Relaxed structures: P63mc PbI2(0001) [4H polytype] on P63/mmc MoS2(0001)

4 cells of PbI2(0001) on 9 of MoS2(0001), with [1-210] along [11-20]; the film is strained by +4.2% and +4.2% in the plane and −4.7% along its normal. The learned potential PET-MAD placed the film on the substrate, for up to three pairs of terminations. DFT then relaxed up to 6 Å on each side of the interface, with the rest of the substrate held and the rest of the film rigid, and the same atoms of each slab alone.

The interface (32 I, 36 Mo, 16 Pb and 72 S atoms), relaxed in r2SCAN+rVV10:
156
Lattice="9.5243 0 0 -4.7622 8.2483 0 0 0 64" pbc="T T F"
S 1.586 0.918 7.53
S 4.761 0.918 7.53
S 7.936 0.918 7.53
S -0.001 3.667 7.53
S 3.174 3.667 7.53
S 6.348 3.667 7.53
S -1.589 6.417 7.53
S 1.586 6.417 7.53
S 4.761 6.417 7.53
Mo -0.002 1.833 9.086
Mo 3.173 1.833 9.086
Mo 6.347 1.833 9.086
Mo -1.59 4.583 9.086
Mo 1.585 4.583 9.086
Mo 4.76 4.583 9.086
Mo -3.177 7.332 9.086
Mo -0.002 7.332 9.086
Mo 3.173 7.332 9.086
S 1.585 0.918 10.641
S 4.76 0.918 10.641
S 7.935 0.918 10.641
S -0.002 3.668 10.641
S 3.173 3.668 10.641
S 6.348 3.668 10.641
S -1.589 6.417 10.641
S 1.585 6.417 10.641
S 4.76 6.417 10.641
S 0 1.833 13.691
S 3.175 1.833 13.691
S 6.349 1.833 13.691
S -1.587 4.582 13.691
S 1.587 4.582 13.691
S 4.762 4.582 13.691
S -3.175 7.332 13.691
S 0 7.332 13.691
S 3.175 7.332 13.691
Mo 1.587 0.916 15.247
Mo 4.762 0.916 15.247
Mo 7.937 0.916 15.247
Mo 0 3.666 15.247
Mo 3.175 3.666 15.247
Mo 6.349 3.666 15.247
Mo -1.587 6.415 15.247
Mo 1.587 6.415 15.247
Mo 4.762 6.415 15.247
S 0 1.833 16.802
S 3.175 1.833 16.802
S 6.349 1.833 16.802
S -1.587 4.582 16.802
S 1.587 4.582 16.802
S 4.762 4.582 16.802
S -3.175 7.332 16.802
S 0 7.332 16.802
S 3.175 7.332 16.802
S 1.587 0.916 19.892
S 4.762 0.916 19.892
S 7.937 0.916 19.892
S 0 3.666 19.892
S 3.175 3.666 19.892
S 6.349 3.666 19.892
S -1.587 6.415 19.892
S 1.587 6.415 19.892
S 4.762 6.415 19.892
Mo 0 1.833 21.448
Mo 3.175 1.833 21.448
Mo 6.349 1.833 21.448
Mo -1.587 4.582 21.448
Mo 1.587 4.582 21.448
Mo 4.762 4.582 21.448
Mo -3.175 7.332 21.448
Mo 0 7.332 21.448
Mo 3.175 7.332 21.448
S 1.587 0.916 23.004
S 4.762 0.916 23.004
S 7.937 0.916 23.004
S 0 3.666 23.004
S 3.175 3.666 23.004
S 6.349 3.666 23.004
S -1.587 6.415 23.004
S 1.587 6.415 23.004
S 4.762 6.415 23.004
S 0.011 1.836 26.036
S 3.179 1.835 26.049
S 6.347 1.836 26.037
S 1.594 4.58 26.048
S 4.765 4.58 26.05
S 3.18 7.323 26.037
S -1.583 4.585 26.051
S -3.167 7.33 26.051
S 0 7.329 26.051
Mo 1.591 0.914 27.601
Mo 4.766 0.914 27.601
Mo 7.941 0.914 27.58
Mo 0.004 3.664 27.601
Mo 3.179 3.664 27.608
Mo 6.353 3.664 27.601
Mo -1.584 6.413 27.614
Mo 1.592 6.413 27.601
Mo 4.766 6.413 27.602
S -0.005 1.827 29.145
S 6.363 1.827 29.144
S 3.179 7.344 29.143
S 3.179 1.83 29.164
S -1.583 4.573 29.166
S 1.589 4.583 29.164
S 4.768 4.583 29.164
S -3.178 7.336 29.167
S 0.012 7.336 29.165
I -1.544 6.428 32.631
I 0.91 2.348 32.686
I 5.53 2.348 32.687
I 3.219 6.346 32.685
Pb -1.548 3.691 34.399
Pb -3.921 7.798 34.4
Pb 0.826 7.802 34.399
Pb 3.217 3.682 34.516
I 3.218 0.871 36.198
I 7.98 0.934 36.154
I 0.784 5.088 36.196
I 5.652 5.085 36.202
I 0.845 2.309 39.428
I 5.607 2.309 39.428
I -1.536 6.434 39.428
I 3.226 6.434 39.428
Pb 3.225 0.931 41.196
Pb 7.987 0.931 41.196
Pb 0.844 5.055 41.196
Pb 5.606 5.055 41.196
I -1.542 3.679 42.962
I 3.22 3.679 42.962
I -3.923 7.804 42.962
I 0.839 7.804 42.962
I 0.844 2.309 46.152
I 5.606 2.309 46.152
I -1.537 6.433 46.152
I 3.225 6.433 46.152
Pb -1.539 3.681 47.923
Pb 3.223 3.681 47.923
Pb -3.92 7.805 47.923
Pb 0.842 7.805 47.923
I 3.221 0.933 49.689
I 7.983 0.933 49.689
I 0.84 5.057 49.689
I 5.602 5.057 49.689
I 0.843 2.304 52.928
I 5.605 2.304 52.928
I -1.538 6.428 52.928
I 3.225 6.428 52.928
Pb 3.228 0.93 54.693
Pb 7.99 0.93 54.693
Pb 0.847 5.054 54.693
Pb 5.609 5.054 54.693
I -1.536 3.679 56.47
I 3.226 3.679 56.47
I -3.917 7.803 56.47
I 0.845 7.803 56.47

The strained slab of P63mc PbI2(0001) [4H polytype] alone (32 I and 16 Pb atoms), relaxed in r2SCAN+rVV10:
48
Lattice="9.5243 0 0 -4.7622 8.2483 0 0 0 38.4" pbc="T T F"
I 0.839 2.304 7.295
I 5.603 2.307 7.299
I -1.539 6.429 7.298
I 3.22 6.431 7.297
Pb -1.541 3.68 9.072
Pb 3.219 3.68 9.072
Pb -3.923 7.806 9.073
Pb 0.839 7.807 9.073
I 3.223 0.931 10.839
I 7.983 0.932 10.838
I 0.839 5.058 10.835
I 5.605 5.055 10.834
I 0.845 2.309 14.064
I 5.607 2.309 14.064
I -1.536 6.434 14.064
I 3.226 6.434 14.064
Pb 3.225 0.931 15.831
Pb 7.987 0.931 15.831
Pb 0.844 5.055 15.831
Pb 5.606 5.055 15.831
I -1.542 3.679 17.598
I 3.22 3.679 17.598
I -3.923 7.804 17.598
I 0.839 7.804 17.598
I 0.844 2.309 20.787
I 5.606 2.309 20.787
I -1.537 6.433 20.787
I 3.225 6.433 20.787
Pb -1.539 3.681 22.559
Pb 3.223 3.681 22.559
Pb -3.92 7.805 22.559
Pb 0.842 7.805 22.559
I 3.221 0.933 24.325
I 7.983 0.933 24.325
I 0.84 5.057 24.325
I 5.602 5.057 24.325
I 0.843 2.304 27.563
I 5.605 2.304 27.563
I -1.538 6.428 27.563
I 3.225 6.428 27.563
Pb 3.228 0.93 29.328
Pb 7.99 0.93 29.328
Pb 0.847 5.054 29.328
Pb 5.609 5.054 29.328
I -1.536 3.679 31.105
I 3.226 3.679 31.105
I -3.917 7.803 31.105
I 0.845 7.803 31.105
